Relaxed structures: P42/mnm MgF2(100) on P-3m1 TiS2(0001)

6 cells of MgF2(100) on 8 of TiS2(0001), with [001] along [1-100]; the film is strained by −0.8% and −2.4% in the plane and +1.7% along its normal. The learned potential PET-MAD placed the film on the substrate, for up to three pairs of terminations. DFT then relaxed up to 6 Å on each side of the interface, with the rest of the substrate held and the rest of the film rigid, and the same atoms of each slab alone.

The interface (96 F, 48 Mg, 64 S and 32 Ti atoms), relaxed in r2SCAN+rVV10:
240
Lattice="0 5.9101 0 -13.6487 0 0 0 0 56" pbc="T T F"
S -11.944 0.979 7.547
S -8.532 0.979 7.547
S -5.12 0.979 7.547
S -1.708 0.979 7.547
S -10.238 3.934 7.547
S -6.826 3.934 7.547
S -3.414 3.934 7.547
S -0.002 3.934 7.547
Ti -11.947 2.942 8.959
Ti -8.535 2.942 8.959
Ti -5.123 2.942 8.959
Ti -1.711 2.942 8.959
Ti -10.242 5.897 8.959
Ti -6.829 5.897 8.959
Ti -3.417 5.897 8.959
Ti -0.005 5.897 8.959
S -10.238 1.965 10.363
S -6.826 1.965 10.363
S -3.414 1.965 10.363
S -0.002 1.965 10.363
S -11.944 4.92 10.363
S -8.532 4.92 10.363
S -5.12 4.92 10.363
S -1.708 4.92 10.363
S -11.943 0.985 13.273
S -8.53 0.985 13.273
S -5.118 0.985 13.273
S -1.706 0.985 13.273
S -10.236 3.94 13.273
S -6.824 3.94 13.273
S -3.412 3.94 13.273
S 0 3.94 13.273
Ti -10.236 0 14.68
Ti -6.824 0 14.68
Ti -3.412 0 14.68
Ti 0 0 14.68
Ti -11.943 2.955 14.68
Ti -8.53 2.955 14.68
Ti -5.118 2.955 14.68
Ti -1.706 2.955 14.68
S -10.236 1.97 16.086
S -6.824 1.97 16.086
S -3.412 1.97 16.086
S 0 1.97 16.086
S -11.943 4.925 16.086
S -8.53 4.925 16.086
S -5.118 4.925 16.086
S -1.706 4.925 16.086
S -11.943 0.985 18.997
S -8.53 0.985 18.997
S -5.118 0.985 18.997
S -1.706 0.985 18.997
S -10.236 3.94 18.997
S -6.824 3.94 18.997
S -3.412 3.94 18.997
S 0 3.94 18.997
Ti -10.236 0 20.404
Ti -6.824 0 20.404
Ti -3.412 0 20.404
Ti 0 0 20.404
Ti -11.943 2.955 20.404
Ti -8.53 2.955 20.404
Ti -5.118 2.955 20.404
Ti -1.706 2.955 20.404
S -10.236 1.97 21.81
S -6.824 1.97 21.81
S -3.412 1.97 21.81
S 0 1.97 21.81
S -11.943 4.925 21.81
S -8.53 4.925 21.81
S -5.118 4.925 21.81
S -1.706 4.925 21.81
S -11.937 0.994 24.717
S -8.524 0.992 24.724
S -5.116 0.979 24.723
S -1.702 0.983 24.722
S -13.647 3.939 24.72
S -10.23 3.934 24.721
S -6.822 3.945 24.723
S -3.406 3.951 24.72
Ti -13.641 0.002 26.12
Ti -3.41 0.004 26.132
Ti -11.941 2.957 26.125
Ti -8.525 2.958 26.133
Ti -5.11 2.954 26.11
Ti -1.703 2.95 26.121
Ti -10.232 5.908 26.113
Ti -6.824 5.907 26.133
S -10.232 1.97 27.55
S -6.81 1.973 27.519
S -3.414 1.974 27.506
S 0 1.97 27.538
S -11.936 4.927 27.501
S -8.536 4.927 27.526
S -1.693 4.926 27.537
S -5.115 4.924 27.552
F -12.084 0.536 30.128
F -3.004 0.536 30.145
F -12.106 3.486 30.148
F -7.54 3.494 30.136
F -3.007 3.485 30.143
F -7.564 0.528 30.152
Mg -11.376 2.011 31.06
Mg -6.84 2.011 31.064
Mg -2.288 2.011 31.073
Mg -11.387 4.967 31.067
Mg -6.83 4.967 31.069
Mg -2.287 4.965 31.058
F -10.283 0.532 31.869
F -5.729 0.537 31.862
F -1.183 0.533 31.864
F -10.278 3.491 31.862
F -5.733 3.486 31.869
F -1.184 3.49 31.864
F -12.61 2.01 32.572
F -8.064 2.012 32.575
F -3.511 2.012 32.582
F -12.613 4.968 32.575
F -8.06 4.966 32.578
F -3.512 4.966 32.574
Mg -13.604 0.535 33.408
Mg -9.054 0.534 33.41
Mg -4.505 0.534 33.409
Mg -13.603 3.488 33.406
Mg -9.055 3.49 33.41
Mg -4.505 3.49 33.411
F -10.022 2.012 34.287
F -5.471 2.011 34.289
F -0.923 2.012 34.284
F -10.022 4.966 34.287
F -5.471 4.968 34.287
F -0.922 4.966 34.286
F -12.292 0.535 34.882
F -7.743 0.535 34.883
F -3.193 0.534 34.883
F -12.291 3.49 34.881
F -7.743 3.49 34.884
F -3.193 3.49 34.883
Mg -11.34 2.012 35.764
Mg -6.79 2.012 35.764
Mg -2.241 2.012 35.764
Mg -11.34 4.967 35.764
Mg -6.79 4.967 35.764
Mg -2.241 4.967 35.764
F -10.415 0.532 36.669
F -5.866 0.532 36.669
F -1.316 0.532 36.669
F -10.415 3.487 36.669
F -5.866 3.487 36.669
F -1.316 3.487 36.669
F -12.692 2.013 37.191
F -8.142 2.013 37.191
F -3.593 2.013 37.191
F -12.692 4.968 37.191
F -8.142 4.968 37.191
F -3.593 4.968 37.191
Mg -13.614 0.537 38.096
Mg -9.065 0.537 38.096
Mg -4.515 0.537 38.096
Mg -13.614 3.492 38.096
Mg -9.065 3.492 38.096
Mg -4.515 3.492 38.096
F -9.989 2.016 39.002
F -5.439 2.016 39.002
F -0.889 2.016 39.002
F -9.989 4.971 39.002
F -5.439 4.971 39.002
F -0.889 4.971 39.002
F -12.263 0.536 39.523
F -7.713 0.536 39.523
F -3.163 0.536 39.523
F -12.263 3.492 39.523
F -7.713 3.492 39.523
F -3.163 3.492 39.523
Mg -11.34 2.012 40.43
Mg -6.79 2.012 40.43
Mg -2.241 2.012 40.43
Mg -11.34 4.967 40.43
Mg -6.79 4.967 40.43
Mg -2.241 4.967 40.43
F -10.415 0.532 41.335
F -5.866 0.532 41.335
F -1.316 0.532 41.335
F -10.415 3.487 41.335
F -5.866 3.487 41.335
F -1.316 3.487 41.335
F -12.692 2.013 41.857
F -8.142 2.013 41.857
F -3.593 2.013 41.857
F -12.692 4.968 41.857
F -8.142 4.968 41.857
F -3.593 4.968 41.857
Mg -13.614 0.537 42.762
Mg -9.065 0.537 42.762
Mg -4.515 0.537 42.762
Mg -13.614 3.492 42.762
Mg -9.065 3.492 42.762
Mg -4.515 3.492 42.762
F -10.007 2.013 43.657
F -5.457 2.013 43.657
F -0.908 2.013 43.657
F -10.007 4.968 43.657
F -5.457 4.968 43.657
F -0.908 4.968 43.657
F -12.29 0.536 44.227
F -7.74 0.536 44.227
F -3.19 0.536 44.227
F -12.29 3.491 44.227
F -7.74 3.491 44.227
F -3.19 3.491 44.227
Mg -11.335 2.014 45.109
Mg -6.786 2.014 45.109
Mg -2.236 2.014 45.109
Mg -11.335 4.969 45.109
Mg -6.786 4.969 45.109
Mg -2.236 4.969 45.109
F -10.358 0.536 45.974
F -5.809 0.536 45.974
F -1.259 0.536 45.974
F -10.358 3.491 45.974
F -5.809 3.491 45.974
F -1.259 3.491 45.974
F -12.575 2.014 46.642
F -8.025 2.014 46.642
F -3.476 2.014 46.642
F -12.575 4.969 46.642
F -8.025 4.969 46.642
F -3.476 4.969 46.642
Mg -9.113 0.536 47.472
Mg -4.563 0.536 47.472
Mg -0.014 0.536 47.472
Mg -9.113 3.491 47.472
Mg -4.563 3.491 47.472
Mg -0.014 3.491 47.472
F -9.746 2.013 48.461
F -5.197 2.013 48.461
F -0.647 2.013 48.461
F -9.746 4.968 48.461
F -5.197 4.968 48.461
F -0.647 4.968 48.461

The strained slab of P42/mnm MgF2(100) alone (96 F and 48 Mg atoms), relaxed in r2SCAN+rVV10:
144
Lattice="0 5.9101 0 -13.6487 0 0 0 0 32" pbc="T T F"
F -12.036 0.535 6.822
F -7.486 0.535 6.822
F -2.936 0.535 6.821
F -12.036 3.49 6.821
F -7.485 3.49 6.821
F -2.937 3.49 6.822
Mg -11.387 2.012 7.789
Mg -6.837 2.012 7.789
Mg -2.287 2.012 7.789
Mg -11.387 4.967 7.789
Mg -6.837 4.967 7.789
Mg -2.288 4.967 7.789
F -10.297 0.535 8.618
F -5.747 0.535 8.618
F -1.198 0.535 8.618
F -10.297 3.49 8.618
F -5.747 3.49 8.618
F -1.197 3.49 8.618
F -12.626 2.012 9.291
F -8.077 2.012 9.29
F -3.527 2.012 9.29
F -12.626 4.967 9.291
F -8.077 4.967 9.29
F -3.527 4.967 9.291
Mg -13.607 0.535 10.146
Mg -9.057 0.535 10.146
Mg -4.507 0.535 10.146
Mg -13.606 3.49 10.146
Mg -9.057 3.49 10.146
Mg -4.507 3.49 10.146
F -10.013 2.012 11.032
F -5.463 2.012 11.032
F -0.914 2.012 11.032
F -10.013 4.967 11.032
F -5.463 4.967 11.032
F -0.914 4.967 11.032
F -12.284 0.535 11.61
F -7.735 0.535 11.61
F -3.185 0.535 11.61
F -12.284 3.49 11.61
F -7.735 3.49 11.611
F -3.185 3.49 11.61
Mg -11.339 2.013 12.501
Mg -6.789 2.013 12.501
Mg -2.24 2.013 12.501
Mg -11.339 4.968 12.501
Mg -6.789 4.968 12.501
Mg -2.24 4.968 12.501
F -10.415 0.532 13.406
F -5.865 0.532 13.406
F -1.315 0.532 13.406
F -10.415 3.487 13.406
F -5.865 3.487 13.406
F -1.315 3.487 13.406
F -12.691 2.013 13.928
F -8.141 2.013 13.928
F -3.592 2.013 13.928
F -12.691 4.969 13.928
F -8.141 4.969 13.928
F -3.592 4.969 13.928
Mg -13.614 0.538 14.833
Mg -9.064 0.538 14.833
Mg -4.514 0.538 14.833
Mg -13.614 3.493 14.833
Mg -9.064 3.493 14.833
Mg -4.514 3.493 14.833
F -9.988 2.017 15.739
F -5.438 2.017 15.739
F -0.889 2.017 15.739
F -9.988 4.972 15.739
F -5.438 4.972 15.739
F -0.889 4.972 15.739
F -12.262 0.537 16.26
F -7.712 0.537 16.26
F -3.163 0.537 16.26
F -12.262 3.492 16.26
F -7.712 3.492 16.26
F -3.163 3.492 16.26
Mg -11.339 2.013 17.167
Mg -6.789 2.013 17.167
Mg -2.24 2.013 17.167
Mg -11.339 4.968 17.167
Mg -6.789 4.968 17.167
Mg -2.24 4.968 17.167
F -10.415 0.532 18.071
F -5.865 0.532 18.071
F -1.315 0.532 18.071
F -10.415 3.487 18.071
F -5.865 3.487 18.071
F -1.315 3.487 18.071
F -12.691 2.013 18.593
F -8.141 2.013 18.593
F -3.592 2.013 18.593
F -12.691 4.969 18.593
F -8.141 4.969 18.593
F -3.592 4.969 18.593
Mg -13.614 0.538 19.499
Mg -9.064 0.538 19.499
Mg -4.514 0.538 19.499
Mg -13.614 3.493 19.499
Mg -9.064 3.493 19.499
Mg -4.514 3.493 19.499
F -10.006 2.014 20.393
F -5.457 2.014 20.393
F -0.907 2.014 20.393
F -10.006 4.969 20.393
F -5.457 4.969 20.393
F -0.907 4.969 20.393
F -12.289 0.537 20.964
F -7.739 0.537 20.964
F -3.189 0.537 20.964
F -12.289 3.492 20.964
F -7.739 3.492 20.964
F -3.189 3.492 20.964
Mg -11.334 2.014 21.846
Mg -6.785 2.014 21.846
Mg -2.235 2.014 21.846
Mg -11.334 4.969 21.846
Mg -6.785 4.969 21.846
Mg -2.235 4.969 21.846
F -10.357 0.536 22.711
F -5.808 0.536 22.711
F -1.258 0.536 22.711
F -10.357 3.491 22.711
F -5.808 3.491 22.711
F -1.258 3.491 22.711
F -12.574 2.015 23.378
F -8.024 2.015 23.378
F -3.475 2.015 23.378
F -12.574 4.97 23.378
F -8.024 4.97 23.378
F -3.475 4.97 23.378
Mg -9.112 0.536 24.209
Mg -4.562 0.536 24.209
Mg -0.013 0.536 24.209
Mg -9.112 3.491 24.209
Mg -4.562 3.491 24.209
Mg -0.013 3.491 24.209
F -9.745 2.013 25.198
F -5.196 2.013 25.198
F -0.646 2.013 25.198
F -9.745 4.968 25.198
F -5.196 4.968 25.198
F -0.646 4.968 25.198
